Relaxed point defects in Cu2GaAlTe4 (I-4)

Each is one defect in a periodic cell, named by the atoms that it adds and removes. Nearby atoms may have rearranged, and its site needn't be the most stable one. Unless it was free, the lattice is the bulk crystal's, which may come from another functional.

Te in place of one Ga atom (Al6Cu12Ga5Te25, charge -2, atomic moments summing to 0.6 μB), loosely relaxed in r2SCAN+rVV10:
48
Lattice="9.0138 3.0046 5.9779 3.0046 9.0138 -5.9779 -3.0046 9.0138 5.9779" pbc="T T T"
Cu 2.91 11.97 -2.949
Te 7.591 10.513 -1.687
Te 1.537 4.544 -1.563
Te 4.426 7.531 -1.513
Te 4.478 13.427 -1.512
Te 1.515 10.491 -1.438
Cu 6.37 12.25 -0.368
Cu 5.921 6.053 -0.084
Ga 2.953 2.985 0.049
Ga 2.976 14.951 0.03
Cu 11.9 12.059 0.075
Te 3.096 9.4 1.291
Te 7.412 7.496 1.448
Te 4.578 16.482 1.443
Te 1.4 1.489 1.545
Te 4.486 4.586 1.485
Te 10.526 10.473 1.523
Te 1.457 13.396 1.479
Te 7.538 13.626 1.452
Te 1.048 7.313 1.638
Te 5.335 11.104 1.628
Al 3.066 11.756 2.837
Cu 0.111 15.004 2.935
Al 2.86 6.045 2.974
Cu 6.095 9.063 2.972
Al 9.044 12.076 3.019
Cu 5.925 14.948 3.003
Al 2.948 17.889 2.971
Cu -0.205 8.985 3.134
Te 4.475 7.629 4.387
Te 7.487 4.495 4.467
Te 1.416 10.452 4.512
Te 7.576 10.471 4.533
Te 4.371 13.54 4.487
Te 7.466 16.415 4.454
Te -1.654 7.52 4.613
Ga 6.013 6.135 5.941
Cu 8.985 8.872 5.873
Cu 2.981 9.015 5.94
Ga 5.981 12.047 5.922
Cu 8.997 14.976 5.904
Ga 5.988 18.024 5.942
Te 4.444 10.524 7.433
Te 7.576 7.53 7.486
Te 7.542 13.508 7.466
Cu 3.024 12.109 8.865
Al 5.994 15.036 8.927
Al 5.961 9.006 8.973

Te in place of one Ga atom (Al6Cu12Ga5Te25, atomic moments summing to 0.7 μB), loosely relaxed in r2SCAN+rVV10:
48
Lattice="9.0138 3.0046 5.9779 3.0046 9.0138 -5.9779 -3.0046 9.0138 5.9779" pbc="T T T"
Cu 2.95 11.999 -2.992
Te 4.7 7.218 -1.828
Te 1.477 4.575 -1.523
Te 1.531 10.537 -1.498
Te 7.496 10.586 -1.545
Te 4.468 13.415 -1.474
Cu 6.089 12.099 -0.059
Ga 2.982 3.011 -0.025
Ga 8.992 9.022 -0.029
Cu 11.948 12.058 0.016
Ga 2.993 15.018 0.001
Te 3.441 8.573 0.445
Te 1.429 13.465 1.44
Te 4.615 16.535 1.425
Te 1.42 1.526 1.473
Te 4.512 4.556 1.463
Te 7.411 7.556 1.485
Te 10.514 10.537 1.479
Te 7.457 13.558 1.493
Te 1.129 7.348 1.705
Te 4.803 10.816 1.696
Cu 5.967 3.046 2.934
Cu -0.083 14.947 2.851
Al 3.045 18.049 2.882
Al 2.926 5.985 3.025
Al 8.964 6.037 2.97
Cu 6.069 9.075 3.047
Al 2.998 12.108 3.047
Al 9.023 12.078 3.015
Cu 6.008 15.05 2.973
Cu -0.129 9.077 3.086
Te 4.498 7.584 4.419
Te 7.474 4.465 4.452
Te -1.582 7.575 4.542
Te 1.505 10.48 4.464
Te 7.575 10.479 4.533
Te 4.567 13.598 4.52
Te 7.511 16.46 4.485
Cu 3.037 9.035 5.918
Cu 9.018 14.95 5.907
Ga 5.976 6.027 5.956
Cu 8.958 8.928 5.973
Ga 6.031 12.002 6.002
Cu 3.036 15.012 5.965
Te 7.522 7.493 7.483
Te 4.428 10.525 7.468
Te 7.545 13.556 7.483
Al 5.981 9.025 8.974

Te in place of one Ga atom (Al12Cu24Ga11Te49, charge +1), relaxed in r2SCAN+rVV10:
96
Lattice="-9.0138 -9.0138 -5.9779 9.0138 -9.0138 -5.9779 6.0092 -6.0092 11.9557" pbc="T T T"
Te 1.451 -16.532 -10.461
Cu 0.014 -14.984 -9.023
Te -1.667 -16.279 -7.648
Te 1.505 -13.587 -7.481
Te 0.02 -18.043 -5.967
Cu 3.055 -14.96 -5.988
Ga -6.023 -12.001 -5.98
Ga 0.004 -12.023 -5.979
Ga 6.04 -12.005 -5.996
Cu 2.985 -9.049 -5.974
Te 4.445 -19.527 -4.476
Te -1.561 -13.534 -4.49
Te 4.483 -13.48 -4.473
Te -4.402 -10.53 -4.515
Te 1.56 -10.536 -4.467
Te 7.588 -10.503 -4.485
Te -1.567 -7.52 -4.472
Te 4.409 -7.508 -4.518
Te 1.765 -16.339 -4.294
Cu 8.992 -12.086 -3.055
Al 6.02 -15.018 -2.996
Cu -2.988 -12.026 -2.996
Cu 3.021 -12.009 -2.98
Al -5.95 -9.012 -3.044
Al -0.002 -9.022 -2.989
Al 5.96 -9.025 -3.046
Cu -3.01 -6.02 -2.986
Cu 2.994 -6.009 -3.009
Cu 3.064 -18.029 -2.928
Al -0.004 -14.958 -2.928
Te 10.689 -10.784 -1.69
Te 1.498 -19.47 -1.503
Te 4.548 -16.571 -1.462
Te -4.464 -13.488 -1.5
Te 7.509 -13.455 -1.492
Te 1.511 -13.407 -1.455
Te -1.503 -10.581 -1.496
Te 4.521 -10.569 -1.486
Te -4.517 -7.456 -1.49
Te 1.506 -7.456 -1.517
Te -1.497 -4.582 -1.503
Te 4.473 -4.554 -1.511
Cu 6.05 -18.029 0.003
Ga -2.983 -15.041 0.023
Ga 2.978 -15.037 0.005
Ga 9.02 -15.021 0.004
Cu -5.951 -12.059 0.01
Cu 5.963 -12.078 0.01
Cu -0.013 -11.99 0.031
Ga -3.001 -9.017 0
Ga 2.998 -9.006 -0.001
Cu -0.006 -6.039 -0.023
Cu 5.949 -5.975 0.003
Te 4.56 -19.5 1.467
Te 1.416 -16.533 1.498
Te 7.465 -16.526 1.506
Te 4.537 -13.56 1.521
Te -1.435 -13.516 1.509
Te 10.576 -13.508 1.499
Te 1.445 -10.502 1.509
Te -1.437 -7.516 1.498
Te 4.57 -7.513 1.502
Te 1.451 -4.553 1.463
Te 7.249 -10.687 1.694
Al 2.995 -18.023 2.985
Al 9.025 -18.031 2.994
Cu -0.004 -15.023 3
Cu 6.006 -15.046 2.989
Cu 12.012 -15.019 2.992
Al -3.003 -12.018 2.995
Al 2.99 -12.021 2.996
Cu 0.011 -9.001 2.994
Al 3.013 -6.012 3
Al 9.014 -12.076 3.052
Cu 5.95 -8.99 3.061
Te -1.517 -16.458 4.479
Te 4.511 -16.48 4.475
Te 10.518 -16.463 4.482
Te 1.505 -13.593 4.486
Te 7.486 -13.625 4.512
Te 13.524 -13.584 4.477
Te -1.493 -10.456 4.474
Te 4.464 -10.462 4.52
Te 1.509 -7.567 4.488
Te 7.535 -7.577 4.485
Cu -2.999 -15.012 5.975
Cu 3.029 -15.023 5.96
Ga 0.01 -12.016 5.977
Ga 6 -12.023 5.993
Ga 12.022 -12.025 5.967
Cu 2.991 -8.995 6.003
Cu 9.014 -9.032 5.977
Te 1.567 -10.52 7.483
Te 7.565 -10.514 7.471
Te 4.445 -7.508 7.488
Al 6.006 -9.019 8.969

Te in place of one Ga atom (Al6Cu12Ga5Te25, charge +1), loosely relaxed in HSE06:
48
Lattice="9.0138 3.0046 5.9779 3.0046 9.0138 -5.9779 -3.0046 9.0138 5.9779" pbc="T T T"
Cu 3.013 12.037 -3.042
Te 4.641 7.287 -1.675
Te 1.378 10.688 -1.624
Te 1.495 4.528 -1.494
Te 7.492 10.555 -1.505
Te 4.472 13.452 -1.482
Te 3.022 8.994 0.024
Ga 8.994 9.019 -0.002
Cu 6.025 12.047 -0.023
Cu 11.999 12.032 0.014
Ga 2.998 15.034 -0.001
Te 4.581 16.528 1.444
Te 1.467 1.486 1.501
Te 4.535 4.506 1.49
Te 7.472 7.52 1.512
Te 10.543 10.514 1.489
Te 1.48 13.491 1.475
Te 7.465 13.535 1.482
Te 1.294 7.375 1.655
Te 4.707 10.677 1.673
Al 8.975 11.995 2.944
Cu -0.049 14.957 2.925
Al 3.057 18.022 2.936
Cu 5.994 3.002 2.976
Al 3.014 5.951 3.038
Al 9.002 6.004 2.998
Cu -0.061 9.034 3.049
Cu 6.075 9.018 3.046
Cu 6.006 15.042 2.961
Al 2.993 12.08 3.063
Te 7.507 4.453 4.469
Te -1.548 7.541 4.504
Te 4.507 7.547 4.455
Te 1.509 10.48 4.48
Te 7.555 10.491 4.527
Te 4.545 13.592 4.503
Te 7.489 16.498 4.473
Cu 3.036 9.025 5.946
Ga 6.009 5.999 5.951
Cu 9.003 8.96 5.977
Ga -0.005 12.006 5.983
Ga 6.016 12.022 6.002
Cu 3.037 15.013 6.007
Cu 8.965 15.044 5.977
Te 7.515 7.509 7.47
Te 4.463 10.521 7.469
Te 7.551 13.53 7.489
Al 5.987 9.021 8.968

Te in place of one Ga atom (Al6Cu12Ga5Te25, atomic moments summing to 0.6 μB), relaxed in HSE06:
48
Lattice="9.0138 3.0046 5.9779 3.0046 9.0138 -5.9779 -3.0046 9.0138 5.9779" pbc="T T T"
Cu 2.953 11.99 -2.995
Te 4.683 7.253 -1.818
Te 7.491 10.561 -1.551
Te 1.469 4.553 -1.531
Te 1.518 10.517 -1.504
Te 4.463 13.429 -1.476
Cu 6.074 12.08 -0.051
Ga 2.982 3.025 -0.026
Ga 8.99 9.026 -0.034
Cu 11.966 12.054 0.012
Ga 2.994 15.018 0.001
Te 3.402 8.619 0.391
Te 4.594 16.533 1.419
Te 1.454 1.527 1.471
Te 4.488 4.561 1.466
Te 7.437 7.558 1.485
Te 10.494 10.538 1.47
Te 1.46 13.471 1.453
Te 7.472 13.544 1.497
Te 1.191 7.371 1.711
Te 4.764 10.776 1.704
Cu -0.089 14.953 2.846
Cu 5.965 3.05 2.932
Al 3.049 18.041 2.879
Al 2.931 5.973 3.036
Al 8.962 6.034 2.969
Al 9.019 12.063 3.006
Cu 6.003 15.051 2.968
Cu -0.13 9.081 3.09
Cu 6.079 9.061 3.063
Al 2.997 12.105 3.054
Te 4.493 7.551 4.422
Te 7.481 4.483 4.456
Te -1.576 7.54 4.53
Te 1.506 10.502 4.475
Te 7.582 10.499 4.535
Te 4.553 13.588 4.519
Te 7.509 16.48 4.482
Cu 3.043 9.035 5.925
Cu 9.02 14.959 5.919
Ga 5.98 6.024 5.961
Cu 8.984 8.942 5.983
Ga 6.029 12.005 5.993
Cu 3.027 15.026 5.969
Te 7.51 7.499 7.485
Te 4.456 10.529 7.474
Te 7.523 13.556 7.482
Al 5.98 9.019 8.972

Te in place of one Ga atom (Al6Cu12Ga5Te25, charge -1), relaxed in HSE06:
48
Lattice="9.0138 3.0046 5.9779 3.0046 9.0138 -5.9779 -3.0046 9.0138 5.9779" pbc="T T T"
Cu 3.07 12.023 -3.079
Te 1.348 10.734 -1.685
Te 1.58 4.547 -1.552
Te 7.529 10.535 -1.599
Te 4.501 7.551 -1.544
Te 4.492 13.415 -1.482
Cu 6.12 12.046 -0.119
Cu 5.956 6.129 -0.025
Ga 8.986 9.062 -0.016
Ga 3.001 14.987 0.004
Cu 11.961 12.069 0.071
Te 2.515 9.519 0.651
Te 4.609 16.496 1.399
Te 1.534 1.469 1.491
Te 4.547 4.55 1.47
Te 7.486 7.534 1.502
Te 10.556 10.479 1.52
Te 1.485 13.447 1.452
Te 7.48 13.504 1.484
Te 4.876 10.734 1.686
Te 1.142 7.251 1.771
Al 2.984 5.949 3.025
Al 9.029 6.039 2.985
Al 3.07 12.031 2.994
Al 9.017 11.99 2.961
Cu 0.153 15.031 2.952
Cu 5.94 14.963 2.973
Al 3.033 17.883 2.964
Cu -0.183 9 3.146
Cu 6.121 8.993 3.096
Te 4.525 7.526 4.449
Te 1.509 10.473 4.436
Te 7.42 16.501 4.445
Te 7.524 4.482 4.465
Te -1.639 7.496 4.594
Te 7.591 10.508 4.555
Te 4.459 13.614 4.558
Cu 9.042 8.907 5.91
Cu 3.033 9.025 5.918
Cu 8.91 15.073 5.937
Ga 6.009 5.991 5.982
Ga 0.029 12.005 5.971
Ga 6.009 12.051 5.972
Te 4.483 10.515 7.447
Te 7.534 7.503 7.456
Te 7.55 13.523 7.492
Cu 3.019 12.054 8.909
Al 5.978 8.993 8.971

Te in place of one Ga atom (Al6Cu12Ga5Te25, charge -2, atomic moments summing to 0.6 μB), loosely relaxed in HSE06:
48
Lattice="9.0138 3.0046 5.9779 3.0046 9.0138 -5.9779 -3.0046 9.0138 5.9779" pbc="T T T"
Cu 2.897 11.951 -2.948
Te 7.583 10.478 -1.707
Te 1.537 4.534 -1.574
Te 4.411 7.569 -1.483
Te 4.47 13.437 -1.518
Te 1.531 10.444 -1.411
Cu 6.363 12.234 -0.374
Cu 5.919 6.056 -0.085
Ga 2.961 2.984 0.03
Ga 2.981 14.949 0.032
Cu 11.909 12.062 0.079
Te 3.083 9.424 1.268
Te 7.44 7.503 1.448
Te 4.56 16.49 1.436
Te 1.439 1.491 1.547
Te 4.451 4.585 1.48
Te 10.506 10.469 1.53
Te 1.48 13.391 1.481
Te 7.527 13.596 1.472
Te 1.101 7.354 1.63
Te 5.293 11.104 1.637
Al 3.06 11.764 2.834
Cu 0.131 15.017 2.941
Al 2.85 6.045 2.972
Cu 6.095 9.066 2.976
Al 9.055 12.077 3.024
Cu 5.902 14.943 3.012
Al 2.939 17.869 2.976
Cu -0.2 8.992 3.136
Te 4.47 7.603 4.375
Te 7.493 4.517 4.465
Te 1.437 10.473 4.495
Te 7.578 10.511 4.522
Te 4.359 13.498 4.49
Te 7.461 16.435 4.455
Te -1.649 7.496 4.615
Cu 9.003 8.899 5.872
Cu 2.991 9.019 5.938
Ga 5.98 12.046 5.924
Cu 9.002 14.971 5.901
Ga 5.985 18.034 5.94
Ga 5.997 6.115 5.95
Te 4.472 10.519 7.448
Te 7.562 7.536 7.478
Te 7.522 13.51 7.468
Cu 3.017 12.112 8.859
Al 5.998 15.039 8.924
Al 5.964 9.001 8.979

Te in place of one Ga atom (Al6Cu12Ga5Te25, charge -3), loosely relaxed in HSE06:
48
Lattice="9.0138 3.0046 5.9779 3.0046 9.0138 -5.9779 -3.0046 9.0138 5.9779" pbc="T T T"
Cu 2.832 11.977 -2.939
Te 7.584 10.479 -1.718
Te 1.547 4.53 -1.578
Te 4.465 13.465 -1.569
Te 4.405 7.588 -1.46
Te 1.52 10.404 -1.459
Cu 6.261 12.179 -0.406
Cu 5.918 6.037 -0.101
Ga 2.986 14.925 0.024
Ga 2.947 2.981 0.06
Cu 11.895 12.064 0.1
Te 7.458 7.482 1.43
Te 7.474 13.596 1.385
Te 4.549 16.491 1.431
Te 4.431 4.61 1.494
Te 3.147 9.324 1.493
Te 10.48 10.466 1.542
Te 1.498 13.363 1.485
Te 1.412 1.506 1.577
Te 1.044 7.351 1.641
Te 5.36 11.087 1.665
Al 3.079 11.681 2.813
Cu 6.02 3.122 2.885
Cu 0.157 15.02 2.942
Al 2.843 6.13 2.963
Cu 6.241 9.061 3
Al 9.019 12.152 2.976
Cu 5.901 14.928 2.994
Al 2.929 17.871 2.977
Cu -0.215 9.006 3.165
Te 4.501 7.658 4.344
Te 7.472 16.424 4.435
Te 7.487 4.538 4.483
Te 1.422 10.488 4.53
Te 7.634 10.546 4.536
Te 4.356 13.47 4.473
Te -1.662 7.491 4.636
Ga 5.951 6.152 5.945
Cu 9.014 8.889 5.859
Cu 3.001 9.018 5.941
Ga 5.995 12.04 5.911
Cu 9.032 14.951 5.876
Ga 5.998 18.028 5.921
Te 7.55 7.553 7.451
Te 4.47 10.535 7.453
Te 7.535 13.51 7.463
Al 6.007 15.026 8.924
Al 5.97 9.005 8.97

One interstitial Cu atom (Al6Cu13Ga6Te24, charge -1), relaxed in r2SCAN+rVV10:
49
Lattice="9.0138 3.0046 5.9779 3.0046 9.0138 -5.9779 -3.0046 9.0138 5.9779" pbc="T T T"
Cu 2.935 6.143 -3.037
Al 6.007 9.153 -2.97
Cu 2.96 12.094 -3.02
Te 4.48 7.549 -1.536
Te 7.513 10.631 -1.504
Te 1.462 10.683 -1.496
Te 4.493 13.538 -1.546
Te 1.459 4.66 -1.426
Cu 5.956 6.079 -0.051
Cu 5.995 12.078 -0.072
Ga 3.048 15.155 -0.064
Ga 2.966 3.099 0.047
Ga 2.987 9.103 -0.035
Cu 8.934 9.117 -0.045
Te 7.36 7.606 1.413
Te 10.513 10.688 1.406
Te 1.405 1.569 1.483
Te 4.56 4.604 1.475
Te 1.428 7.616 1.483
Te 4.55 10.599 1.464
Te 1.532 13.647 1.479
Te 7.418 13.577 1.454
Te 4.544 16.635 1.489
Al 8.949 6.157 2.917
Cu 5.982 15.073 2.921
Cu 5.953 3.083 2.981
Al 2.991 6.095 2.957
Cu -0.011 9.101 2.978
Cu 5.96 9.059 2.956
Al 3.015 12.081 2.991
Al 9.004 12.106 2.97
Te 7.497 4.538 4.423
Te -1.531 7.652 4.444
Te 7.491 10.514 4.427
Te 7.444 16.592 4.381
Te 4.458 7.653 4.474
Te 1.466 10.567 4.476
Te 4.493 13.66 4.461
Cu 9.014 3.126 5.918
Ga 5.984 6.067 5.94
Ga 5.98 12.044 5.939
Cu 2.97 9.111 5.961
Cu 8.973 9.131 5.994
Cu 8.961 15.158 5.953
Ga 7.47 16.77 7.307
Te 7.543 7.59 7.435
Te 7.523 13.533 7.444
Te 4.413 10.597 7.462
Al 5.987 9.076 8.934

One interstitial Cu atom (Al6Cu13Ga6Te24, atomic moments summing to 0.8 μB), relaxed in r2SCAN+rVV10:
49
Lattice="9.0138 3.0046 5.9779 3.0046 9.0138 -5.9779 -3.0046 9.0138 5.9779" pbc="T T T"
Cu 2.888 6.101 -3.07
Al 5.987 9.135 -2.995
Cu 2.957 12.096 -3.006
Te 4.449 7.524 -1.555
Te 1.427 4.621 -1.46
Te 7.481 10.604 -1.501
Te 1.449 10.702 -1.474
Te 4.499 13.535 -1.539
Cu 5.966 6.102 -0.052
Cu 8.968 9.131 -0.08
Cu 6.007 12.086 -0.064
Ga 3.059 15.168 -0.077
Ga 3.006 3.096 0.024
Ga 2.981 9.101 -0.033
Te 7.425 7.608 1.426
Te 10.504 10.703 1.407
Te 1.413 1.601 1.477
Te 4.568 4.615 1.482
Te 1.419 7.611 1.475
Te 4.572 10.589 1.455
Te 1.548 13.645 1.478
Te 7.416 13.588 1.465
Te 4.559 16.644 1.478
Cu 5.964 15.073 2.921
Cu 5.923 3.051 2.98
Al 2.985 6.1 2.962
Al 8.883 6.081 2.981
Cu -0.008 9.106 2.976
Cu 6.001 9.069 2.956
Al 3.027 12.059 2.988
Al 8.997 12.127 2.989
Te -1.53 7.665 4.445
Te 7.494 10.533 4.443
Te 7.45 16.593 4.368
Te 7.444 4.485 4.466
Te 4.483 7.658 4.456
Te 1.484 10.548 4.472
Te 4.485 13.667 4.458
Cu 9.03 3.125 5.937
Ga 5.971 12.069 5.937
Ga 5.973 6.076 5.954
Cu 3.005 9.111 5.954
Cu 8.976 9.127 5.978
Cu 8.935 15.185 5.98
Ga 7.456 16.79 7.28
Te 7.557 7.585 7.43
Te 4.421 10.61 7.466
Te 7.515 13.571 7.478
Al 6.01 9.089 8.923

One interstitial Cu atom (Al12Cu25Ga12Te48, charge +1), relaxed in r2SCAN+rVV10:
97
Lattice="-9.0138 -9.0138 -5.9779 9.0138 -9.0138 -5.9779 6.0092 -6.0092 11.9557" pbc="T T T"
Te 1.439 -16.519 -10.455
Cu -0.004 -15.016 -8.977
Te 1.516 -13.6 -7.491
Te -1.479 -16.421 -7.43
Ga -0.079 -12.103 -6.066
Ga 0.015 -18.027 -5.957
Cu 2.993 -15.019 -5.959
Ga -6.02 -12.003 -5.964
Ga 6.021 -12.015 -5.978
Cu -9 -9.006 -5.974
Cu -3.027 -9.007 -5.967
Cu 2.987 -8.988 -5.935
Te 4.423 -19.526 -4.466
Te 1.561 -16.513 -4.457
Te -1.592 -13.523 -4.462
Te 4.449 -13.514 -4.476
Te -4.457 -10.505 -4.467
Te 1.409 -10.525 -4.483
Te 7.592 -10.508 -4.475
Te -1.597 -7.491 -4.473
Te 4.486 -7.426 -4.429
Cu 3.92 -9.947 -3.883
Cu 3.001 -18.016 -2.976
Al -0.009 -15.015 -2.978
Al 6.006 -15.027 -2.971
Cu -3.019 -12.007 -2.976
Cu 2.979 -12.029 -2.99
Cu 9.021 -12.016 -2.98
Al -6.018 -9.002 -2.977
Cu -3.027 -5.994 -2.973
Cu 2.97 -5.968 -2.953
Al -0.071 -8.971 -2.939
Al 6.099 -8.976 -2.949
Te 1.477 -19.446 -1.504
Te 4.503 -16.585 -1.484
Te -4.517 -13.451 -1.489
Te 7.522 -13.466 -1.505
Te 1.49 -13.446 -1.48
Te -1.531 -10.569 -1.47
Te 10.516 -10.575 -1.486
Te -4.525 -7.436 -1.483
Te 1.484 -7.434 -1.488
Te -1.501 -4.566 -1.494
Te 4.504 -4.55 -1.482
Te 4.54 -10.56 -1.424
Ga 3.057 -20.991 -0.088
Cu 5.998 -18.022 0.015
Ga 3.009 -15.017 0.008
Ga 9.017 -15.026 0.008
Cu 6.058 -12.075 0.039
Cu -0.018 -12.006 0.011
Cu 12.013 -12.018 0.008
Ga -3.035 -9 0.024
Ga 2.957 -8.98 0.047
Cu -0.012 -5.997 0.017
Cu 5.981 -6.004 0.017
Te 4.554 -19.522 1.506
Te 1.423 -16.507 1.492
Te 7.439 -16.515 1.505
Te -1.448 -13.513 1.5
Te 4.563 -13.516 1.521
Te 10.57 -13.515 1.506
Te 1.42 -10.518 1.519
Te 7.439 -10.504 1.51
Te -1.452 -7.505 1.505
Te 4.556 -7.507 1.517
Te 1.437 -4.503 1.504
Al 2.975 -18.012 2.979
Al 9.005 -18.009 2.987
Cu -0.006 -15.007 2.992
Cu 6.016 -15.018 3.007
Cu 11.999 -15.018 3.004
Al -3.001 -12.002 2.984
Al 2.999 -12.008 3.01
Al 9.008 -12.017 2.991
Cu -0.014 -9.007 3.001
Cu 5.996 -9.008 3.007
Al 2.993 -6 3.007
Te -1.503 -16.453 4.483
Te 10.499 -16.45 4.508
Te 4.476 -16.449 4.472
Te 1.495 -13.573 4.488
Te 7.515 -13.572 4.505
Te 13.541 -13.595 4.465
Te -1.519 -10.442 4.492
Te 4.5 -10.446 4.496
Te 1.501 -7.577 4.488
Te 7.502 -7.562 4.49
Ga -0.007 -12.004 5.983
Ga 5.999 -12.003 6
Cu 3 -9.007 5.99
Cu 9.002 -9.002 5.983
Ga 5.994 -6 5.991
Te 1.555 -10.501 7.485
Te 7.562 -10.496 7.484
Te 4.429 -7.504 7.49
Al 6 -8.996 8.978

One interstitial Cu atom (Al6Cu13Ga6Te24, charge +1), loosely relaxed in HSE06:
49
Lattice="9.0138 3.0046 5.9779 3.0046 9.0138 -5.9779 -3.0046 9.0138 5.9779" pbc="T T T"
Al 6.005 9.029 -2.989
Cu 3.028 12.033 -2.999
Te 1.517 4.532 -1.52
Te 4.529 7.446 -1.52
Te 1.541 10.6 -1.465
Te 7.492 10.566 -1.477
Te 4.514 13.506 -1.498
Ga 2.97 8.921 -0.063
Ga 2.998 2.994 0.006
Cu 0.04 5.918 0.023
Cu 6.013 6.005 0.007
Cu 5.977 12.051 0.014
Ga 3.006 15.039 0.008
Te 1.456 1.5 1.498
Te 4.546 4.501 1.489
Te 1.44 7.493 1.496
Te 7.476 7.516 1.494
Te 4.421 10.506 1.495
Te 10.556 10.532 1.497
Te 1.456 13.537 1.491
Te 7.506 13.587 1.537
Te 4.543 16.546 1.5
Cu 6.935 11.081 2.069
Cu 5.987 2.999 2.987
Al 3.012 6.003 2.968
Cu -0.004 9.023 2.977
Cu 5.981 8.992 2.984
Al 2.951 12.056 3.028
Al 9.106 12.07 3.027
Cu -0.007 15.031 2.971
Cu 5.979 15.063 3.009
Te 7.533 4.437 4.453
Te -1.495 7.549 4.465
Te 4.486 7.549 4.478
Te 1.494 10.472 4.487
Te 7.558 10.49 4.529
Te 4.504 13.564 4.475
Te 7.519 16.495 4.482
Ga 6.06 6.014 5.896
Cu -2.986 9.006 5.97
Cu 3.005 9.024 5.98
Ga 5.979 12.039 6.006
Cu 9.005 15.036 5.985
Ga 6.014 18.031 5.973
Te 7.527 7.492 7.481
Te 4.459 10.512 7.484
Te 7.55 13.527 7.47
Al 6.007 9.021 8.969
Al 6.015 15.023 8.964

One interstitial Cu atom (Al6Cu13Ga6Te24, atomic moments summing to 0.7 μB), loosely relaxed in HSE06:
49
Lattice="9.0138 3.0046 5.9779 3.0046 9.0138 -5.9779 -3.0046 9.0138 5.9779" pbc="T T T"
Cu 2.897 6.115 -3.069
Al 5.982 9.142 -2.995
Cu 2.957 12.103 -3.014
Te 1.419 4.594 -1.495
Te 4.466 7.544 -1.543
Te 7.456 10.611 -1.524
Te 1.451 10.678 -1.483
Te 4.495 13.561 -1.538
Cu 8.954 9.149 -0.106
Cu 5.998 12.091 -0.054
Ga 3.048 15.165 -0.075
Cu 0.023 0.108 -0.033
Ga 2.999 3.096 0.009
Cu 5.99 6.104 -0.041
Ga 2.978 9.101 -0.034
Te 10.483 10.695 1.413
Te 1.435 1.606 1.471
Te 4.531 4.623 1.464
Te 1.452 7.606 1.484
Te 7.483 7.594 1.45
Te 4.539 10.586 1.46
Te 1.555 13.641 1.488
Te 7.449 13.577 1.477
Te 4.526 16.646 1.481
Cu 6.011 9.073 2.947
Cu 5.965 15.076 2.916
Cu 5.911 3.055 2.956
Al 8.863 6.05 3.012
Al 2.987 6.097 2.969
Cu -0.005 9.114 2.965
Al 3.023 12.059 2.991
Al 9.001 12.116 2.997
Te -1.525 7.649 4.435
Te 4.483 7.643 4.446
Te 7.495 10.554 4.448
Te 7.463 16.6 4.376
Te 7.425 4.477 4.49
Te 1.488 10.565 4.472
Te 4.487 13.645 4.45
Ga 5.972 12.078 5.938
Ga 5.964 6.082 5.959
Cu 3.008 9.108 5.962
Cu 8.991 9.126 5.972
Cu 8.945 15.174 5.983
Ga 7.452 16.811 7.268
Te 7.54 7.589 7.42
Te 4.457 10.605 7.474
Te 7.483 13.594 7.488
Al 6.018 9.08 8.928

One interstitial Cu atom (Al6Cu13Ga6Te24, charge -1), loosely relaxed in HSE06:
49
Lattice="9.0138 3.0046 5.9779 3.0046 9.0138 -5.9779 -3.0046 9.0138 5.9779" pbc="T T T"
Cu 2.938 6.159 -3.024
Al 6.003 9.164 -2.974
Cu 2.962 12.101 -3.03
Te 4.501 7.573 -1.522
Te 7.489 10.64 -1.53
Te 1.468 10.655 -1.51
Te 4.491 13.562 -1.542
Te 1.446 4.63 -1.439
Cu 8.917 9.13 -0.076
Cu 5.993 12.084 -0.06
Ga 3.035 15.155 -0.064
Ga 2.969 3.096 0.034
Cu 5.974 6.074 -0.041
Ga 2.989 9.107 -0.034
Te 7.396 7.597 1.428
Te 10.487 10.679 1.412
Te 1.426 1.577 1.473
Te 4.528 4.607 1.469
Te 1.459 7.616 1.492
Te 4.525 10.601 1.473
Te 1.543 13.648 1.491
Te 7.454 13.572 1.465
Te 4.511 16.635 1.492
Al 8.934 6.144 2.93
Cu 5.985 15.078 2.915
Cu 5.953 3.091 2.967
Al 2.993 6.092 2.964
Cu -0.017 9.106 2.969
Cu 5.965 9.059 2.951
Al 3.01 12.082 2.994
Al 9.01 12.097 2.97
Te 7.494 4.545 4.443
Te -1.536 7.633 4.435
Te 7.492 10.536 4.425
Te 7.457 16.599 4.384
Te 4.456 7.635 4.471
Te 1.47 10.576 4.473
Te 4.5 13.637 4.454
Cu 9.014 3.113 5.927
Ga 5.978 6.067 5.94
Ga 5.98 12.046 5.942
Cu 8.976 15.145 5.947
Cu 2.973 9.107 5.971
Cu 8.979 9.135 5.995
Ga 7.466 16.779 7.303
Te 7.521 7.589 7.424
Te 7.493 13.551 7.447
Te 4.444 10.592 7.471
Al 5.99 9.064 8.937
